Relaxed structures from a DFT study of Co on Zr's site in ZrO2 (P21/c)

They can include metastable forms and reference structures, such as a clean host or a free molecule. Learned potentials proposed many of the starting structures, and made any amorphous part.

A periodic cell (CoO96Zr47, net moment 5 μB), relaxed in HSE06:
144
Lattice="-4.2917 -10.4497 -5.2508 4.2917 -10.4497 5.2508 -11.1685 5.2249 5.2802" pbc="T T T"
Zr -3.398 -10.258 -3.758
O -4.951 -9.117 -2.753
O -4.486 -6.571 -2.496
O -4.518 -11.793 -2.435
O -2.581 -4.231 -1.857
O -2.61 -14.78 -1.826
O -7.77 -9.556 -1.838
O -2.616 -9.549 -1.841
Zr -6.062 -10.665 -1.503
Zr -6.07 -5.477 -1.525
Zr -3.81 -13.293 -1.072
Zr -8.971 -8.065 -1.085
Zr -3.802 -8.067 -1.103
O -2.096 -17.408 -0.801
O -7.259 -12.16 -0.782
O -2.11 -12.162 -0.777
O -7.258 -6.951 -0.778
O -12.419 -6.922 -0.758
O -2.113 -6.909 -0.777
O -0.21 -19.694 -0.154
O -5.375 -14.419 -0.106
O -0.224 -14.408 -0.122
O -10.527 -9.178 -0.107
O -5.37 -9.182 -0.118
O -0.232 -9.173 -0.13
O -10.529 -3.956 -0.103
O -5.384 -3.959 -0.129
O -0.25 -3.953 -0.12
O -10.076 -6.497 0.14
O -4.929 -6.49 0.139
O -4.936 -11.724 0.162
O -3.031 -3.494 0.742
O -3.043 -13.966 0.808
O -8.191 -8.745 0.799
O -3.038 -8.736 0.794
O -13.354 -3.527 0.811
O -8.197 -3.508 0.809
Zr -1.323 -18.101 1.087
Zr -6.499 -12.846 1.122
Zr -1.34 -12.836 1.099
Zr -11.648 -7.618 1.122
Zr -6.489 -7.61 1.121
Zr -1.332 -7.612 1.106
Zr -11.66 -2.386 1.122
Zr -6.501 -2.38 1.122
Zr -1.275 -2.399 1.167
Zr -4.24 -15.464 1.542
Zr 0.91 -15.448 1.515
Zr -9.395 -10.231 1.546
Zr -4.247 -10.224 1.539
Zr 0.907 -10.236 1.499
Zr -9.402 -5.003 1.545
Zr -4.226 -4.985 1.526
Zr 0.929 -5.002 1.523
Zr -4.245 0.22 1.532
O -2.53 -16.595 1.838
O -2.533 -11.342 1.843
O -7.686 -6.12 1.849
O -2.531 -6.12 1.845
O -7.696 -0.889 1.849
O -2.523 -0.902 1.795
O -7.69 -11.358 1.86
O -12.827 -6.126 1.873
O -5.804 -14.332 2.518
O -0.661 -14.342 2.51
O -10.96 -9.107 2.527
O -5.806 -9.102 2.516
O -0.622 -9.109 2.518
O -10.96 -3.874 2.524
O -5.798 -3.875 2.504
O -0.638 -3.884 2.522
O -5.81 1.348 2.514
O -5.36 -17.015 2.762
O -10.507 -11.785 2.773
O -5.358 -11.791 2.781
O -0.21 -11.803 2.751
O -10.501 -6.564 2.773
O -5.355 -6.559 2.775
O -0.207 -6.571 2.76
O -10.523 -1.325 2.782
O -5.364 -1.334 2.756
O -8.617 -14.756 3.419
O -3.478 -14.787 3.429
O 1.734 -9.571 3.409
O -8.625 -9.546 3.428
O -3.472 -9.541 3.424
O -8.63 -4.321 3.434
O -3.459 -4.303 3.401
O -8.641 0.923 3.434
Zr -6.925 -15.896 3.745
Zr -1.773 -10.667 3.731
Zr -1.77 -5.454 3.739
Zr -12.082 -5.445 3.743
Zr -6.924 -5.447 3.746
Zr -6.944 -0.2 3.74
Zr -12.066 -10.676 3.754
Zr -6.928 -10.681 3.759
Zr -12.072 -0.211 3.762
Zr 0.406 -13.314 4.139
Zr -9.851 -13.317 4.18
Zr -4.676 -13.285 4.17
Zr -9.82 -8.06 4.168
Zr -4.686 -8.06 4.172
Zr 0.483 -8.055 4.164
Zr -9.831 -2.83 4.171
Zr -4.678 -2.831 4.161
Zr -9.874 2.458 4.196
O 2.245 -12.026 4.427
O -8.133 -12.155 4.5
O -2.956 -12.165 4.474
O -8.114 -6.938 4.476
O -2.973 -6.927 4.481
O -8.127 -1.704 4.476
O -1.087 -9.189 5.135
O -6.241 -3.956 5.135
O -6.239 -9.184 5.151
O -10.944 -11.728 5.405
O -5.791 -11.724 5.406
O -0.612 -11.729 5.372
O -10.949 -6.493 5.396
O -5.793 -6.501 5.422
O -0.626 -6.511 5.382
O -10.941 -1.265 5.408
O -5.79 -1.267 5.388
O -10.843 3.804 5.575
O -9.06 -8.744 6.05
O -3.903 -8.74 6.049
O 1.238 -8.736 6.037
O -3.91 -3.522 6.042
O -9.07 -3.503 6.064
O -9.037 1.68 6.057
Zr -7.371 -7.588 6.403
Zr -2.207 -7.614 6.368
Zr -7.352 -2.378 6.364
Zr -5.115 -10.207 6.808
Zr -5.123 -5.003 6.811
O -8.564 -11.343 7.131
O -8.59 -6.127 7.071
O -3.415 -6.139 7.117
O -8.55 -0.903 7.118
O -6.671 -9.066 7.786
O -6.678 -3.845 7.755
O -6.305 -6.477 8.088
Co -7.823 -5.23 8.761

A periodic cell (CoO96Zr47, charge +2, net moment 5 μB), relaxed in HSE06:
144
Lattice="-4.2917 -10.4497 -5.2508 4.2917 -10.4497 5.2508 -11.1685 5.2249 5.2802" pbc="T T T"
Zr -3.387 -10.215 -3.728
O -4.947 -9.099 -2.747
O -4.489 -11.789 -2.501
O -4.47 -6.552 -2.492
O -2.607 -9.509 -1.852
O -2.629 -14.782 -1.84
O -7.768 -9.548 -1.807
O -2.754 -4.245 -1.82
Zr -6.06 -10.66 -1.507
Zr -6.087 -5.459 -1.5
Zr -3.819 -13.283 -1.092
Zr -8.984 -8.06 -1.074
Zr -3.814 -8.049 -1.1
O -2.106 -17.401 -0.791
O -7.251 -12.156 -0.777
O -2.113 -12.142 -0.789
O -12.435 -6.926 -0.757
O -7.273 -6.942 -0.772
O -2.142 -6.844 -0.762
Co -3.784 -2.639 -0.762
O -5.218 -3.822 -0.294
O -0.216 -14.421 -0.153
O -0.217 -19.623 -0.133
O -5.379 -14.403 -0.115
O -10.549 -9.177 -0.096
O -5.366 -9.162 -0.114
O -0.226 -9.159 -0.135
O -0.258 -3.955 -0.127
O -10.533 -3.949 -0.103
O -4.919 -11.708 0.139
O -4.967 -6.449 0.136
O -10.094 -6.497 0.151
O -3.053 -13.953 0.785
O -8.206 -8.743 0.812
O -3.037 -8.723 0.787
O -8.166 -3.552 0.784
O -13.352 -3.512 0.808
O -3.075 -3.46 0.792
Zr -1.344 -18.074 1.1
Zr -6.49 -12.831 1.117
Zr -1.367 -12.811 1.084
Zr -11.657 -7.614 1.132
Zr -6.503 -7.627 1.121
Zr -1.334 -7.626 1.111
Zr -11.64 -2.402 1.12
Zr -6.504 -2.364 1.123
Zr -1.315 -2.39 1.153
Zr 0.931 -15.524 1.426
Zr -4.259 -15.447 1.536
Zr -4.234 -10.219 1.546
Zr 0.948 -10.217 1.516
Zr -9.391 -5.009 1.541
Zr -4.243 -5.024 1.526
Zr 0.911 -5.005 1.527
Zr -9.4 -10.227 1.551
Zr -4.245 0.245 1.564
O -2.507 -16.549 1.848
O -2.536 -6.114 1.843
O -2.523 -0.89 1.832
O -7.694 -11.353 1.869
O -2.484 -11.317 1.851
O -7.701 -6.152 1.872
O -12.863 -6.119 1.865
O -7.705 -0.912 1.876
O -0.838 -14.507 2.298
O -5.801 -3.9 2.448
O -5.81 -14.33 2.515
O -0.628 -9.172 2.504
O -10.969 -9.112 2.52
O -5.802 -9.11 2.518
O -10.953 -3.887 2.519
O -0.666 -3.877 2.504
O -5.817 1.346 2.532
O -0.221 -6.594 2.75
O -5.355 -17.013 2.766
O -10.52 -11.815 2.762
O -5.349 -11.789 2.766
O -10.529 -6.571 2.793
O -5.347 -6.568 2.758
O -10.51 -1.353 2.787
O -5.372 -1.342 2.79
O -0.271 -12.13 2.929
O -8.63 -14.771 3.42
O -3.479 -14.773 3.427
O -3.463 -9.556 3.43
O 1.669 -9.593 3.443
O -8.618 -4.326 3.428
O -3.465 -4.307 3.392
O -8.652 0.896 3.439
O -8.639 -9.546 3.455
Zr -6.925 -15.898 3.745
Zr -12.089 -10.68 3.731
Zr -6.919 -10.671 3.747
Zr -6.917 -5.46 3.741
Zr -1.775 -5.451 3.741
Zr -1.757 -10.715 3.769
Zr -12.081 -5.431 3.751
Zr -12.001 -0.255 3.777
Zr -6.926 -0.221 3.762
Zr -9.813 -13.29 4.165
Zr -4.68 -13.287 4.168
Zr -9.833 -8.057 4.175
Zr -4.663 -8.068 4.164
Zr 0.468 -8.065 4.165
Zr -9.812 -2.853 4.167
Zr -4.664 -2.829 4.154
Zr -9.828 2.388 4.17
O 2.003 -12.233 4.452
O -8.132 -12.145 4.505
O -2.997 -12.138 4.507
O -8.135 -6.932 4.512
O -2.97 -6.927 4.481
O -8.124 -1.715 4.501
O -1.088 -9.168 5.142
O -6.232 -3.95 5.124
O -6.24 -9.177 5.152
O -10.94 -11.737 5.381
O -5.794 -11.723 5.405
O -10.951 -6.48 5.45
O -5.789 -6.496 5.388
O -0.627 -6.493 5.386
O -10.937 -1.272 5.397
O -5.789 -1.265 5.401
O -11.055 3.958 5.367
O -0.657 -11.665 5.454
O -3.903 -3.515 6.043
O -9.069 -8.755 6.121
O -3.906 -8.741 6.06
O 1.242 -8.719 6.061
O -9.052 -3.539 6.067
O -9.094 1.728 6.07
Zr -7.342 -7.62 6.375
Zr -2.194 -7.618 6.368
Zr -7.337 -2.387 6.365
Zr -5.103 -10.223 6.79
Zr -5.085 -5.01 6.776
O -8.554 -6.145 7.147
O -3.396 -6.129 7.108
O -8.56 -0.907 7.103
O -8.551 -11.345 7.153
O -6.705 -9.125 7.788
O -6.692 -3.92 7.777
O -6.217 -6.581 8.017
Zr -7.759 -5.402 8.963

A periodic cell (CoO96Zr47, charge -2, net moment 3 μB), relaxed in HSE06:
144
Lattice="-4.2917 -10.4497 -5.2508 4.2917 -10.4497 5.2508 -11.1685 5.2249 5.2802" pbc="T T T"
Zr -3.402 -10.242 -3.754
O -4.958 -9.116 -2.726
O -4.509 -11.779 -2.473
O -4.491 -6.583 -2.499
O -2.615 -14.764 -1.838
O -7.779 -9.55 -1.814
O -2.615 -9.55 -1.838
O -2.624 -4.353 -1.832
Zr -6.066 -10.674 -1.509
Zr -6.044 -5.439 -1.524
Zr -3.823 -13.282 -1.103
Zr -8.966 -8.056 -1.083
Zr -3.81 -8.07 -1.099
O -2.103 -17.378 -0.781
O -7.268 -12.165 -0.772
O -2.116 -12.155 -0.785
O -12.395 -6.945 -0.776
O -7.252 -6.936 -0.78
O -2.102 -6.95 -0.789
O -0.207 -19.611 -0.076
O -5.383 -14.396 -0.123
O -0.233 -14.402 -0.131
O -10.525 -9.183 -0.108
O -5.384 -9.179 -0.108
O -0.222 -9.178 -0.129
O -10.52 -3.96 -0.109
O -5.379 -3.951 -0.113
O -0.225 -3.971 -0.129
O -4.939 -11.718 0.145
O -10.073 -6.496 0.147
O -4.922 -6.493 0.129
O -3.05 -13.96 0.791
O -8.2 -8.729 0.812
O -3.055 -8.741 0.798
O -13.325 -3.541 0.807
O -8.199 -3.507 0.811
O -3.046 -3.518 0.808
Zr -1.319 -18.096 1.09
Zr -6.507 -12.85 1.116
Zr -1.335 -12.837 1.105
Zr -11.656 -7.614 1.119
Zr -6.489 -7.611 1.11
Zr -1.333 -7.623 1.107
Zr -11.654 -2.393 1.116
Zr -6.484 -2.389 1.111
Zr -1.334 -2.347 1.061
Zr -4.231 -15.456 1.533
Zr 0.908 -15.452 1.521
Zr -4.253 -10.229 1.542
Zr -9.4 -5.002 1.546
Zr -4.242 -4.995 1.527
Zr 0.909 -4.988 1.516
Zr -4.245 0.229 1.535
Zr -9.404 -10.227 1.551
Zr 0.95 -10.231 1.56
O -2.525 -16.566 1.842
O -2.552 -11.358 1.847
O -7.684 -6.116 1.844
O -2.536 -6.127 1.839
O -7.691 -0.89 1.844
O -7.69 -11.344 1.852
O -12.826 -6.123 1.867
O -2.549 -0.891 1.861
O -5.798 -14.331 2.512
O -0.654 -14.338 2.49
O -10.96 -9.094 2.524
O -5.815 -9.104 2.516
O -0.703 -9.11 2.497
O -10.957 -3.88 2.523
O -5.809 -3.882 2.514
O -0.651 -3.878 2.501
O -5.811 1.351 2.513
O -5.346 -17.017 2.768
O -10.51 -11.761 2.786
O -5.367 -11.794 2.774
O -0.221 -11.794 2.754
O -10.5 -6.559 2.779
O -5.358 -6.571 2.757
O -0.204 -6.572 2.751
O -10.509 -1.341 2.776
O -5.368 -1.343 2.769
O -8.611 -14.775 3.438
O -3.471 -14.774 3.431
O -8.633 -9.551 3.436
O -3.49 -9.559 3.431
O 1.628 -9.527 3.403
O -8.63 -4.328 3.436
O -3.481 -4.331 3.428
O -8.642 0.914 3.429
Zr -6.923 -15.9 3.739
Zr -1.765 -10.667 3.731
Zr -6.921 -5.453 3.745
Zr -1.764 -5.447 3.728
Zr -6.943 -0.212 3.74
Zr -12.078 -10.673 3.759
Zr -6.935 -10.682 3.757
Zr -12.076 -5.447 3.756
Zr -12.072 -0.224 3.756
Zr 0.497 -8.087 4.139
Zr -9.867 -13.327 4.178
Zr -4.672 -13.283 4.167
Zr 0.542 -13.25 4.167
Zr -9.828 -8.055 4.181
Zr -4.686 -8.061 4.169
Zr -9.828 -2.836 4.179
Zr -4.681 -2.843 4.174
Zr -9.877 2.453 4.166
O -8.128 -12.167 4.484
O -2.968 -12.162 4.475
O 2.195 -12.192 4.482
O -8.112 -6.95 4.465
O -2.967 -6.943 4.462
O -8.121 -1.708 4.474
O -6.234 -9.193 5.146
O -1.092 -9.18 5.135
O -6.248 -3.96 5.138
O -10.938 -11.712 5.405
O -5.789 -11.726 5.4
O -0.64 -11.711 5.391
O -10.953 -6.503 5.401
O -5.79 -6.493 5.376
O -0.65 -6.473 5.39
O -10.94 -1.274 5.405
O -5.79 -1.27 5.402
O -10.848 3.879 5.484
O -9.065 -8.751 6.061
O -3.91 -8.728 6.055
O 1.228 -8.718 6.065
O -9.055 -3.501 6.057
O -3.913 -3.513 6.056
O -9.042 1.696 6.06
Zr -7.363 -7.581 6.408
Zr -2.199 -7.603 6.36
Zr -7.346 -2.388 6.389
Zr -5.114 -10.214 6.804
Zr -5.148 -5.018 6.83
O -8.552 -11.36 7.114
O -8.58 -6.156 7.065
O -3.38 -6.111 7.096
O -8.554 -0.899 7.119
O -6.694 -9.109 7.78
O -6.623 -3.816 7.754
O -6.16 -6.574 7.981
Co -7.82 -5.408 8.947

A periodic cell (CoO96Zr47, charge +1, net moment 4 μB), relaxed in HSE06:
144
Lattice="-4.2917 -10.4497 -5.2508 4.2917 -10.4497 5.2508 -11.1685 5.2249 5.2802" pbc="T T T"
Zr -3.385 -10.217 -3.728
O -4.95 -9.118 -2.754
O -4.486 -11.793 -2.496
O -4.475 -6.593 -2.511
O -2.626 -14.785 -1.847
O -7.758 -9.54 -1.815
O -2.612 -9.525 -1.845
O -2.688 -4.225 -1.796
Zr -6.027 -5.397 -1.576
Zr -6.056 -10.663 -1.508
Zr -3.804 -13.285 -1.079
Zr -3.818 -8.056 -1.106
Zr -8.956 -8.039 -1.08
O -2.118 -17.395 -0.794
O -7.259 -12.151 -0.771
O -2.104 -12.171 -0.768
O -12.44 -6.919 -0.754
O -7.262 -6.915 -0.773
O -2.142 -6.855 -0.761
Co -3.779 -2.62 -0.774
O -0.201 -14.406 -0.197
O -5.22 -3.793 -0.248
O -0.215 -19.623 -0.138
O -5.39 -14.406 -0.119
O -10.536 -9.171 -0.108
O -5.362 -9.16 -0.122
O -0.235 -9.179 -0.126
O -0.246 -3.956 -0.126
O -10.533 -3.948 -0.103
O -4.922 -11.711 0.14
O -4.95 -6.426 0.111
O -10.096 -6.492 0.154
O -3.067 -13.972 0.786
O -8.194 -8.74 0.801
O -3.035 -8.73 0.788
O -13.354 -3.513 0.811
O -8.169 -3.55 0.786
O -3.061 -3.461 0.781
Zr -1.357 -18.072 1.1
Zr -6.488 -12.837 1.116
Zr -11.654 -7.614 1.128
Zr -6.498 -7.603 1.094
Zr -1.339 -7.622 1.112
Zr -11.658 -2.379 1.135
Zr -6.5 -2.367 1.123
Zr -1.327 -12.908 1.154
Zr -1.309 -2.389 1.155
Zr 0.857 -15.474 1.45
Zr -4.256 -15.46 1.538
Zr -9.396 -10.222 1.537
Zr -4.216 -10.231 1.55
Zr 0.917 -10.247 1.534
Zr -9.401 -5 1.544
Zr -4.249 -5.008 1.512
Zr 0.908 -5.005 1.525
Zr -4.246 0.247 1.561
O -2.541 -6.109 1.837
O -2.527 -0.903 1.842
O -2.579 -16.631 1.86
O -7.695 -11.36 1.867
O -2.487 -11.36 1.867
O -7.71 -6.151 1.876
O -12.867 -6.131 1.875
O -7.703 -0.905 1.875
O -0.774 -14.549 2.289
O -5.814 -14.334 2.518
O -10.961 -9.114 2.498
O -5.797 -9.109 2.508
O -0.638 -9.15 2.509
O -10.958 -3.881 2.526
O -5.806 -3.898 2.459
O -0.664 -3.878 2.501
O -5.811 1.349 2.524
O -5.347 -6.562 2.743
O -0.225 -6.583 2.748
O -5.373 -17.01 2.77
O -10.521 -11.814 2.76
O -5.352 -11.793 2.768
O -10.533 -6.568 2.798
O -10.504 -1.35 2.788
O -5.373 -1.343 2.792
O -0.227 -12.004 2.925
O -8.635 -14.763 3.42
O -3.462 -14.752 3.409
O -3.462 -9.551 3.422
O 1.673 -9.582 3.436
O -8.631 -9.541 3.437
O -8.618 -4.323 3.427
O -3.465 -4.295 3.384
O -8.645 0.904 3.435
Zr -6.93 -15.892 3.748
Zr -12.085 -10.682 3.729
Zr -6.919 -10.668 3.741
Zr -6.918 -5.46 3.736
Zr -1.779 -5.447 3.738
Zr -1.752 -10.716 3.765
Zr -12.096 -5.462 3.778
Zr -12.009 -0.261 3.768
Zr -6.924 -0.218 3.761
Zr -9.819 -13.281 4.17
Zr -4.678 -13.29 4.168
Zr -9.828 -8.056 4.167
Zr -4.669 -8.069 4.151
Zr 0.463 -8.066 4.16
Zr -9.822 -2.864 4.175
Zr -4.667 -2.828 4.157
Zr -9.83 2.387 4.169
O 2.015 -12.214 4.461
O -8.137 -12.138 4.508
O -2.997 -12.137 4.515
O -8.131 -6.927 4.51
O -2.98 -6.922 4.475
O -8.13 -1.716 4.497
O -6.241 -9.175 5.144
O -1.095 -9.164 5.142
O -6.235 -3.951 5.126
O -10.961 -11.724 5.379
O -5.798 -11.718 5.406
O -5.788 -6.495 5.383
O -0.64 -6.499 5.382
O -10.94 -1.28 5.399
O -5.795 -1.266 5.4
O -11.048 3.958 5.37
O -0.656 -11.661 5.458
O -10.951 -6.507 5.465
O 1.248 -8.751 6.035
O -3.909 -8.742 6.05
O -3.904 -3.519 6.041
O -9.07 -8.747 6.109
O -9.063 -3.551 6.068
O -9.085 1.72 6.064
Zr -7.352 -7.623 6.372
Zr -2.201 -7.619 6.365
Zr -7.352 -2.394 6.361
Zr -5.102 -10.224 6.787
Zr -5.092 -5.011 6.777
O -8.553 -6.143 7.147
O -3.406 -6.13 7.108
O -8.564 -0.911 7.101
O -8.565 -11.347 7.171
O -6.698 -9.123 7.784
O -6.695 -3.917 7.775
O -6.218 -6.579 8.018
Zr -7.763 -5.398 8.962

A periodic cell (CoO96Zr47, net moment 5 μB), relaxed in HSE06:
144
Lattice="-4.2917 -10.4497 -5.2508 4.2917 -10.4497 5.2508 -11.1685 5.2249 5.2802" pbc="T T T"
Zr -3.393 -10.226 -3.726
O -4.953 -9.104 -2.747
O -4.493 -11.787 -2.488
O -4.475 -6.568 -2.5
O -2.616 -14.777 -1.841
O -7.765 -9.544 -1.82
O -2.613 -9.524 -1.842
O -2.677 -4.191 -1.796
Zr -6.062 -10.669 -1.511
Zr -6.022 -5.382 -1.535
Zr -3.812 -13.284 -1.082
Zr -3.823 -8.051 -1.1
Zr -8.95 -8.043 -1.082
O -2.114 -17.394 -0.793
O -7.263 -12.16 -0.774
O -2.109 -12.163 -0.778
O -12.422 -6.933 -0.764
O -7.255 -6.916 -0.773
O -2.144 -6.847 -0.763
O -0.207 -14.407 -0.183
O -5.298 -3.867 -0.176
O -0.227 -19.635 -0.131
O -5.392 -14.404 -0.113
O -10.531 -9.175 -0.113
O -5.371 -9.165 -0.121
O -0.238 -9.187 -0.123
O -0.224 -3.969 -0.121
O -10.539 -3.948 -0.101
O -4.934 -11.714 0.14
O -10.088 -6.488 0.147
O -4.932 -6.457 0.125
O -3.066 -13.966 0.788
O -8.197 -8.736 0.805
O -3.039 -8.733 0.782
O -13.364 -3.508 0.815
O -8.185 -3.529 0.798
O -3.011 -3.518 0.838
Zr -1.362 -18.066 1.108
Zr -1.327 -12.872 1.139
Zr -6.494 -12.841 1.118
Zr -11.648 -7.614 1.122
Zr -6.492 -7.599 1.102
Zr -1.343 -7.614 1.116
Zr -11.669 -2.377 1.135
Zr -6.475 -2.395 1.097
Zr -1.34 -2.402 1.131
Zr -4.246 -15.456 1.54
Zr 0.842 -15.462 1.465
Zr 0.891 -10.267 1.544
Zr -9.399 -10.225 1.535
Zr -4.235 -10.226 1.542
Zr -9.402 -4.997 1.543
Zr -4.23 -4.98 1.508
Zr 0.908 -5.002 1.532
Zr -4.249 0.232 1.544
O -2.531 -0.893 1.846
O -2.565 -16.609 1.855
O -7.697 -11.354 1.862
O -2.54 -11.365 1.85
O -12.856 -6.124 1.865
O -7.704 -6.137 1.866
O -2.541 -6.135 1.861
O -7.69 -0.904 1.858
O -0.758 -14.484 2.339
O -5.817 -14.334 2.52
O -10.96 -9.111 2.502
O -5.812 -9.113 2.511
O -0.657 -9.118 2.507
O -10.962 -3.879 2.526
O -5.808 -3.894 2.489
O -0.653 -3.883 2.515
O -5.81 1.342 2.517
O -5.368 -17.016 2.768
O -0.223 -11.859 2.783
O -10.519 -11.807 2.765
O -5.364 -11.794 2.771
O -10.523 -6.571 2.78
O -5.361 -6.576 2.759
O -0.209 -6.574 2.752
O -10.509 -1.351 2.791
O -5.361 -1.348 2.768
O -8.636 -14.772 3.434
O -3.477 -14.761 3.421
O 1.663 -9.574 3.432
O -8.638 -9.549 3.442
O -3.47 -9.546 3.416
O -8.627 -4.336 3.435
O -3.485 -4.329 3.433
O -8.642 0.894 3.438
Zr -6.924 -15.894 3.746
Zr -12.084 -10.682 3.733
Zr -6.926 -10.669 3.745
Zr -1.751 -10.707 3.731
Zr -6.914 -5.461 3.739
Zr -1.78 -5.45 3.742
Zr -6.922 -0.227 3.746
Zr -12.092 -5.456 3.764
Zr -12.007 -0.255 3.771
Zr -9.834 -13.292 4.17
Zr -4.68 -13.285 4.17
Zr -9.831 -8.052 4.165
Zr -4.673 -8.068 4.155
Zr 0.465 -8.067 4.156
Zr -9.82 -2.868 4.187
Zr -4.674 -2.838 4.161
Zr -9.829 2.39 4.179
Co 0.515 -13.071 4.399
O 2.125 -12.186 4.471
O -8.141 -12.147 4.504
O -2.985 -12.147 4.492
O -8.122 -6.945 4.498
O -2.974 -6.937 4.483
O -8.125 -1.723 4.488
O -6.243 -9.179 5.147
O -1.094 -9.174 5.137
O -6.242 -3.956 5.136
O -10.962 -11.723 5.389
O -5.803 -11.719 5.408
O -0.631 -11.685 5.403
O -10.943 -6.507 5.414
O -5.791 -6.496 5.394
O -0.64 -6.497 5.384
O -10.941 -1.282 5.401
O -5.796 -1.269 5.393
O -10.98 3.95 5.393
O 1.241 -8.743 6.042
O -9.078 -8.741 6.116
O -3.913 -8.74 6.057
O -9.07 -3.536 6.074
O -3.917 -3.51 6.059
O -9.069 1.717 6.068
Zr -7.355 -7.62 6.378
Zr -2.201 -7.619 6.366
Zr -7.359 -2.403 6.368
Zr -5.095 -10.23 6.792
Zr -5.105 -5.008 6.79
O -8.547 -6.127 7.125
O -3.404 -6.127 7.108
O -8.559 -0.907 7.104
O -8.57 -11.333 7.168
O -6.694 -9.121 7.787
O -6.684 -3.902 7.776
O -6.223 -6.581 8.025
Zr -7.792 -5.446 8.997

A periodic cell (CoO96Zr47, charge -1, net moment 4 μB), relaxed in HSE06:
144
Lattice="-4.2917 -10.4497 -5.2508 4.2917 -10.4497 5.2508 -11.1685 5.2249 5.2802" pbc="T T T"
Zr -3.403 -10.246 -3.754
O -4.955 -9.109 -2.732
O -4.512 -11.776 -2.458
O -4.485 -6.571 -2.496
O -2.613 -14.767 -1.836
O -7.772 -9.542 -1.824
O -2.614 -9.545 -1.84
O -2.606 -4.323 -1.845
Zr -6.067 -10.67 -1.503
Zr -6.044 -5.44 -1.522
Zr -3.818 -13.282 -1.096
Zr -8.964 -8.053 -1.085
Zr -3.806 -8.066 -1.099
O -2.104 -17.386 -0.788
O -7.268 -12.159 -0.767
O -2.111 -12.158 -0.785
O -12.41 -6.935 -0.769
O -7.252 -6.929 -0.776
O -2.102 -6.934 -0.784
O -0.232 -19.662 -0.109
O -5.378 -14.406 -0.118
O -0.226 -14.405 -0.131
O -10.521 -9.178 -0.11
O -5.374 -9.176 -0.108
O -0.23 -9.175 -0.133
O -10.525 -3.957 -0.111
O -0.223 -3.971 -0.129
O -5.358 -3.939 -0.127
O -10.076 -6.493 0.14
O -4.922 -6.485 0.136
O -4.937 -11.72 0.153
O -3.044 -13.96 0.795
O -8.194 -8.734 0.805
O -3.041 -8.738 0.798
O -13.348 -3.533 0.804
O -8.192 -3.511 0.802
O -3.026 -3.494 0.772
Zr -1.32 -18.099 1.093
Zr -6.504 -12.848 1.12
Zr -1.337 -12.837 1.103
Zr -11.651 -7.614 1.118
Zr -6.487 -7.607 1.115
Zr -1.333 -7.61 1.104
Zr -11.662 -2.392 1.109
Zr -6.482 -2.385 1.108
Zr -1.309 -2.345 1.088
Zr -4.229 -15.458 1.535
Zr 0.907 -15.455 1.518
Zr -9.4 -10.228 1.545
Zr -4.249 -10.224 1.541
Zr 0.909 -10.223 1.509
Zr -9.399 -5 1.542
Zr -4.231 -4.977 1.518
Zr 0.914 -4.989 1.518
Zr -4.243 0.227 1.536
O -2.522 -16.574 1.841
O -2.537 -11.347 1.846
O -2.531 -6.115 1.836
O -7.69 -0.893 1.845
O -7.691 -11.349 1.856
O -12.824 -6.121 1.867
O -7.688 -6.122 1.852
O -2.541 -0.891 1.854
O -5.801 -14.333 2.512
O -0.642 -14.324 2.496
O -10.96 -9.102 2.522
O -5.807 -9.101 2.518
O -0.633 -9.103 2.51
O -10.958 -3.876 2.519
O -5.803 -3.878 2.505
O -0.644 -3.87 2.501
O -5.809 1.353 2.509
O -5.356 -17.011 2.759
O -10.513 -11.776 2.779
O -5.362 -11.792 2.775
O -0.204 -11.78 2.754
O -10.499 -6.563 2.774
O -5.357 -6.561 2.77
O -0.206 -6.567 2.756
O -10.513 -1.333 2.774
O -5.363 -1.337 2.763
O -8.623 -14.768 3.429
O -3.467 -14.771 3.424
O -8.629 -9.545 3.431
O -3.473 -9.542 3.424
O 1.731 -9.544 3.396
O -8.627 -4.321 3.429
O -3.468 -4.309 3.409
O -8.638 0.919 3.428
Zr -6.929 -15.899 3.738
Zr -1.765 -10.669 3.736
Zr -12.082 -5.446 3.744
Zr -6.923 -5.45 3.746
Zr -1.765 -5.443 3.728
Zr -6.942 -0.207 3.739
Zr -12.074 -10.673 3.753
Zr -6.936 -10.686 3.758
Zr -12.069 -0.222 3.756
Zr 0.54 -13.25 4.146
Zr -9.882 -13.335 4.176
Zr -4.674 -13.285 4.166
Zr -9.826 -8.058 4.172
Zr -4.683 -8.06 4.17
Zr 0.499 -8.065 4.154
Zr -9.827 -2.83 4.169
Zr -4.68 -2.836 4.168
Zr -9.877 2.449 4.186
O 2.263 -12.135 4.438
O -8.137 -12.167 4.484
O -2.965 -12.156 4.474
O -8.12 -6.935 4.483
O -2.971 -6.925 4.472
O -8.124 -1.705 4.474
O -6.24 -9.186 5.149
O -1.084 -9.177 5.128
O -6.246 -3.959 5.134
O -10.945 -11.726 5.404
O -5.792 -11.724 5.398
O -0.625 -11.71 5.382
O -10.949 -6.494 5.398
O -5.796 -6.501 5.415
O -0.631 -6.495 5.381
O -10.939 -1.274 5.406
O -5.792 -1.269 5.397
O -10.827 3.849 5.53
O -3.903 -8.738 6.045
O 1.235 -8.727 6.045
O -9.064 -8.744 6.058
O -9.065 -3.506 6.051
O -3.916 -3.522 6.052
O -9.036 1.688 6.055
Zr -7.367 -7.599 6.402
Zr -2.204 -7.605 6.361
Zr -7.353 -2.385 6.381
Zr -5.108 -10.215 6.803
Zr -5.15 -5.001 6.826
O -8.553 -11.352 7.114
O -8.605 -6.145 7.083
O -3.417 -6.138 7.114
O -8.557 -0.904 7.12
O -6.673 -9.086 7.778
O -6.667 -3.84 7.754
O -6.306 -6.51 8.063
Co -7.936 -5.439 8.851
